Relaxed surfaces of RhTaLa2O7 (Imma)

Miller indices refer to the conventional cell with roughly a = 7.5 Å, b = 7.5 Å, c = 10.6 Å. A slab's termination, or an adsorbate's site, needn't be the most stable one. Unless it was free, the lattice is the bulk crystal's, which may come from another functional.

A (101) slab (8 La, 28 O, 4 Rh and 4 Ta atoms), relaxed in r2SCAN with the first 18 atoms held:
44
Lattice="7.4717 0 0 -3.7358 6.4764 0 0 0 26.4719" pbc="T T F"
Ta 1.868 3.192 11.428
La 5.604 3.192 11.428
La 0 6.43 11.428
La 3.736 6.43 11.428
O 5.604 0.998 12.171
O 1.868 1.511 12.535
O 0.411 4.064 12.458
O 3.325 4.064 12.458
O -1.868 3.482 13.937
O -3.325 6.236 14.002
O -0.411 6.236 14.002
Ta 1.868 1.018 14.487
La 5.604 1.018 14.487
Rh 0 4.256 14.487
Rh 3.736 4.256 14.487
O 0.411 2.276 14.972
O 3.325 2.276 14.972
O 1.868 5.03 15.037
O 0.436 4.146 7.926
O 3.3 4.146 7.926
O 1.868 1.367 7.951
La -1.868 5.267 8.156
Rh 0.077 2.145 8.412
Rh 3.659 2.145 8.412
Ta 1.868 5.292 8.525
O 4.186 0.176 8.704
O 7.021 0.176 8.704
O 5.604 2.949 8.851
O 0.379 2.341 10.409
O 3.357 2.341 10.409
O 1.868 4.945 10.382
O -1.868 5.406 10.462
O 1.868 0.472 16.319
O -0.392 4.406 16.43
O 4.128 4.406 16.43
O 5.604 1.029 16.747
La 1.868 5.275 17.497
La 0.014 2.109 17.591
La 3.722 2.109 17.591
Ta -1.868 5.258 17.657
O 1.868 3.15 18.32
O -3.384 6.199 18.397
O -0.352 6.199 18.397
O -1.868 3.52 18.49

A (100) slab (12 La, 42 O, 6 Rh and 6 Ta atoms), relaxed in r2SCAN:
66
Lattice="7.4717 0 0 0 10.5571 0 0 0 27.5648" pbc="T T F"
O 0.372 9.134 7.881
O 3.364 9.134 7.881
La 5.604 7.528 8.266
Ta 1.868 8.048 8.403
O 0.452 6.636 8.63
O 3.283 6.636 8.63
La 3.759 0.074 9.902
La 7.449 0.074 9.902
O 1.868 1.248 9.928
O 5.604 9.145 9.882
O 5.604 1.744 10.025
O 5.604 6.206 10.08
O 1.868 8.796 10.118
O 1.868 4.525 10.23
Rh 0.107 5.359 10.164
Rh 3.629 5.359 10.164
O 4.131 3.931 11.609
O 7.077 3.931 11.609
O 0.401 6.702 11.564
O 3.334 6.702 11.564
La 1.868 2.582 11.829
Ta 5.604 2.556 11.796
La 5.604 8.01 11.933
Ta 1.868 8.006 12.001
O 4.128 1.31 12.221
O 7.079 1.31 12.221
O 0.399 9.262 12.248
O 3.337 9.262 12.248
Rh 0.014 0.038 13.782
Rh 3.722 0.038 13.782
O 1.868 0.96 13.782
O 5.604 3.277 13.782
O 1.868 3.953 13.782
La 3.807 5.119 13.782
La 7.4 5.119 13.782
O 5.604 6.58 13.782
O 1.868 7.205 13.782
O 5.604 9.659 13.782
O 4.128 1.31 15.344
O 7.079 1.31 15.344
O 0.399 9.262 15.317
O 3.337 9.262 15.317
Ta 1.868 8.006 15.564
La 5.604 8.01 15.632
La 1.868 2.582 15.736
Ta 5.604 2.556 15.768
O 4.131 3.931 15.956
O 7.077 3.931 15.956
O 0.401 6.702 16.001
O 3.334 6.702 16.001
O 1.868 4.525 17.335
Rh 0.107 5.359 17.401
Rh 3.629 5.359 17.401
O 1.868 8.796 17.447
O 5.604 1.744 17.54
O 5.604 6.206 17.485
O 1.868 1.248 17.637
La 3.759 0.074 17.663
La 7.449 0.074 17.663
O 5.604 9.145 17.683
O 0.452 6.636 18.934
O 3.283 6.636 18.934
Ta 1.868 8.048 19.162
La 5.604 7.528 19.298
O 0.372 9.134 19.684
O 3.364 9.134 19.684

A (301) slab (20 La, 70 O, 10 Rh and 10 Ta atoms), relaxed in r2SCAN with the first 44 atoms held:
110
Lattice="7.4717 0 0 -3.7358 16.2741 0 0 0 28.6561" pbc="T T F"
O 1.868 10.654 11.986
O -1.868 11.266 12.131
O 0.411 5.212 12.281
O 3.325 5.212 12.281
O 1.868 13.62 12.688
Ta 1.868 6.407 12.907
La 5.604 6.407 12.907
Rh 0 14.544 12.907
Rh 3.736 14.544 12.907
O -1.868 15.467 13.126
O 0.411 7.601 13.533
O 3.325 7.601 13.533
O 5.604 1.547 13.684
O 1.868 2.159 13.829
La 0 3.406 14.124
La 3.736 3.406 14.124
O -0.411 10.194 14.148
O 4.147 10.194 14.148
Ta -1.868 11.543 14.124
La 1.868 11.543 14.124
O -0.411 12.891 14.101
O 4.147 12.891 14.101
O 5.604 4.653 14.42
O 1.868 5.264 14.565
O 0.411 15.484 14.715
O 3.325 15.484 14.715
O 5.604 7.618 15.123
La 1.868 0.405 15.342
Ta 5.604 0.405 15.342
Rh 0 8.542 15.342
Rh 3.736 8.542 15.342
O 1.868 9.466 15.56
O 4.147 1.6 15.968
O 7.06 1.6 15.968
O -1.868 11.82 16.118
O 1.868 12.431 16.263
O 0.411 6.89 16.535
O 3.325 6.89 16.535
O 0.411 4.193 16.582
O 3.325 4.193 16.582
Ta 1.868 5.541 16.559
La 5.604 5.541 16.559
La 0 13.678 16.559
La 3.736 13.678 16.559
O 0.433 7.765 8.068
O 3.303 7.765 8.068
O -1.868 9.213 8.619
Rh 0.007 9.561 8.819
Rh 3.729 9.561 8.819
O -1.868 13.732 8.883
O 1.868 14.131 8.913
O 1.868 9.965 9.05
La 5.604 6.806 9.062
Ta 1.868 7.131 9.237
La 0.002 15.361 9.404
La 3.734 15.361 9.404
O 1.868 0.372 9.505
O 0.466 5.778 9.471
O 3.269 5.778 9.471
O 5.604 0.879 9.708
O -0.374 11.302 9.861
O 4.109 11.302 9.861
Ta -1.868 12.518 10.325
La 1.868 12.379 10.366
O 1.868 3.462 10.463
Rh 0.091 4.234 10.622
Rh 3.645 4.234 10.622
O 5.604 5.038 10.702
O -0.404 13.626 11.13
O 4.14 13.626 11.13
O 1.868 7.623 11.16
O 5.604 7.985 11.216
Ta 5.604 1.238 11.56
La 1.868 1.26 11.608
O -0.374 2.568 11.741
O 4.11 2.568 11.741
O 0.409 16.164 11.732
O 3.326 16.164 11.732
La -0.08 9.463 11.786
La 3.816 9.463 11.786
O 1.868 15.432 16.931
O -1.868 15.073 17.032
O -0.403 9.381 17.118
O 4.139 9.381 17.118
O 1.868 1.721 17.564
Rh 0.004 2.552 17.786
Rh 3.732 2.552 17.786
La 1.868 10.596 17.768
O 5.604 3.389 17.939
Ta -1.868 10.666 17.907
O -0.332 11.761 18.241
O 4.068 11.761 18.241
O 1.868 5.942 18.513
O 5.604 6.211 18.792
Ta 1.868 15.787 18.801
O 4.162 0.944 18.894
O 7.045 0.944 18.894
La -0.042 7.756 19.041
La 3.777 7.756 19.041
O 0.362 14.682 19.063
O 3.374 14.682 19.063
La -1.868 16.175 19.05
O 1.868 8.898 19.33
O -1.868 9.339 19.363
O 0.433 3.544 19.495
O 3.303 3.544 19.495
La 5.604 4.328 20.071
Ta 1.868 4.865 20.058
O 0.368 5.785 20.784
O 3.368 5.785 20.784

A (301) slab (20 La, 70 O, 10 Rh and 10 Ta atoms), relaxed in r2SCAN with the first 44 atoms held:
110
Lattice="7.4717 0 0 -3.7358 16.2741 0 0 0 28.6561" pbc="T T F"
O 1.868 10.654 11.986
O -1.868 11.266 12.131
O 0.411 5.212 12.281
O 3.325 5.212 12.281
O 1.868 13.62 12.688
Ta 1.868 6.407 12.907
La 5.604 6.407 12.907
Rh 0 14.544 12.907
Rh 3.736 14.544 12.907
O -1.868 15.467 13.126
O 0.411 7.601 13.533
O 3.325 7.601 13.533
O 5.604 1.547 13.684
O 1.868 2.159 13.829
La 0 3.406 14.124
La 3.736 3.406 14.124
O -0.411 10.194 14.148
O 4.147 10.194 14.148
Ta -1.868 11.543 14.124
La 1.868 11.543 14.124
O -0.411 12.891 14.101
O 4.147 12.891 14.101
O 5.604 4.653 14.42
O 1.868 5.264 14.565
O 0.411 15.484 14.715
O 3.325 15.484 14.715
O 5.604 7.618 15.123
La 1.868 0.405 15.342
Ta 5.604 0.405 15.342
Rh 0 8.542 15.342
Rh 3.736 8.542 15.342
O 1.868 9.466 15.56
O 4.147 1.6 15.968
O 7.06 1.6 15.968
O -1.868 11.82 16.118
O 1.868 12.431 16.263
O 0.411 6.89 16.535
O 3.325 6.89 16.535
O 0.411 4.193 16.582
O 3.325 4.193 16.582
Ta 1.868 5.541 16.559
La 5.604 5.541 16.559
La 0 13.678 16.559
La 3.736 13.678 16.559
O 0.425 7.761 8.056
O 3.311 7.761 8.056
O -1.868 9.254 8.606
Rh -0.002 9.543 8.824
Rh 3.738 9.543 8.824
O -1.868 13.722 8.885
O 1.868 14.125 8.917
La 5.604 6.816 9.067
O 1.868 9.877 9.072
Ta 1.868 7.154 9.238
La 0.001 15.354 9.408
La 3.734 15.354 9.408
O 1.868 0.367 9.507
O 0.471 5.797 9.483
O 3.265 5.797 9.483
O 5.604 0.872 9.707
O -0.368 11.291 9.865
O 4.104 11.291 9.865
Ta -1.868 12.51 10.329
La 1.868 12.369 10.365
O 1.868 3.467 10.458
Rh 0.092 4.241 10.619
Rh 3.644 4.241 10.619
O 5.604 5.049 10.698
O -0.404 13.619 11.131
O 4.14 13.619 11.131
O 1.868 7.626 11.169
O 5.604 7.985 11.217
Ta 5.604 1.239 11.558
La 1.868 1.265 11.605
O -0.376 2.57 11.734
O 4.112 2.57 11.734
O 0.408 16.164 11.732
O 3.327 16.164 11.732
La -0.078 9.459 11.781
La 3.813 9.459 11.781
O 1.868 15.432 16.931
O -1.868 15.073 17.032
O -0.404 9.381 17.117
O 4.14 9.381 17.117
O 1.868 1.718 17.562
Rh 0.005 2.551 17.786
Rh 3.731 2.551 17.786
La 1.868 10.596 17.768
O 5.604 3.394 17.939
Ta -1.868 10.666 17.907
O -0.332 11.761 18.241
O 4.068 11.761 18.241
O 1.868 5.942 18.513
O 5.604 6.211 18.793
Ta 1.868 15.788 18.801
O 4.164 0.946 18.894
O 7.044 0.946 18.894
La -0.042 7.756 19.041
La 3.777 7.756 19.041
La -1.868 16.176 19.05
O 0.361 14.684 19.063
O 3.375 14.684 19.063
O 1.868 8.898 19.329
O -1.868 9.339 19.362
O 0.434 3.544 19.495
O 3.302 3.544 19.495
La 5.604 4.327 20.07
Ta 1.868 4.865 20.057
O 0.368 5.785 20.784
O 3.368 5.785 20.784

A (011) slab (16 La, 56 O, 8 Rh and 8 Ta atoms), relaxed in r2SCAN with the first 38 atoms held:
88
Lattice="7.5049 0 0 0 12.9336 0 0 0 27.8375" pbc="T T F"
Ta 1.876 1.083 11.975
Ta 5.629 1.083 11.975
Rh 0 4.316 11.975
La 3.752 4.316 11.975
Ta 1.876 7.55 11.975
Ta 5.629 7.55 11.975
La 0 10.783 11.975
Rh 3.752 10.783 11.975
O 0 0.488 12.396
O 1.542 2.991 12.409
O 5.962 2.991 12.409
O 3.752 6.955 12.396
O 2.21 9.458 12.409
O 5.295 9.458 12.409
O 2.21 0.858 13.919
O 5.295 0.858 13.919
O 1.542 7.325 13.919
O 5.962 7.325 13.919
O 0 4.621 14.048
O 3.752 11.087 14.048
O 3.752 4.349 14.24
O 0 10.816 14.24
La 0 0.008 15.024
Rh 3.752 0.008 15.024
La 1.876 3.241 15.024
La 5.629 3.241 15.024
Rh 0 6.475 15.024
La 3.752 6.475 15.024
La 1.876 9.708 15.024
La 5.629 9.708 15.024
O 0 2.133 15.808
O 3.752 8.6 15.808
O 3.752 1.862 16.001
O 0 8.328 16.001
O 1.542 5.625 16.13
O 5.962 5.625 16.13
O 2.21 12.091 16.13
O 5.295 12.091 16.13
O 3.824 0.026 8.048
O 1.652 3.089 8.002
O 7.433 6.493 8.048
O 2.1 9.556 8.002
O 0.143 0.244 8.127
O 3.609 6.711 8.127
La 1.765 5.296 8.82
La 1.987 11.763 8.82
La 3.476 2.091 8.853
La 0.277 8.558 8.853
Rh 0.137 2.176 9.043
La 5.482 5.732 8.962
Rh 3.616 8.643 9.043
La 5.776 12.199 8.962
O 3.809 4.229 9.675
O 7.449 10.696 9.675
O 7.424 3.97 9.911
O 3.834 10.437 9.911
O 5.975 1.394 10.049
O 5.282 7.861 10.049
O 1.535 1.28 10.053
O 2.217 7.747 10.053
O 1.529 5.646 11.523
O 5.964 5.659 11.535
O 2.223 12.113 11.523
O 5.293 12.125 11.535
O 3.741 1.658 11.558
O 0.012 8.125 11.558
O 5.407 3.384 17.537
O 5.85 9.851 17.537
O 3.724 6.052 17.597
O 0.029 12.519 17.597
O 2.313 3.548 17.722
O 1.439 10.015 17.722
Rh 3.819 2.115 17.95
Ta 1.82 5.455 17.925
Rh 7.438 8.582 17.95
Ta 1.933 11.922 17.925
La 7.397 2.098 18.225
Ta 5.625 5.368 18.236
La 3.86 8.564 18.225
Ta 5.632 11.834 18.236
O 2.194 0.834 18.45
O 5.315 0.849 18.48
O 0.063 4.802 18.514
O 1.558 7.301 18.45
O 5.942 7.316 18.48
O 3.689 11.269 18.514
O 4.867 4.942 19.772
O 6.39 11.409 19.772
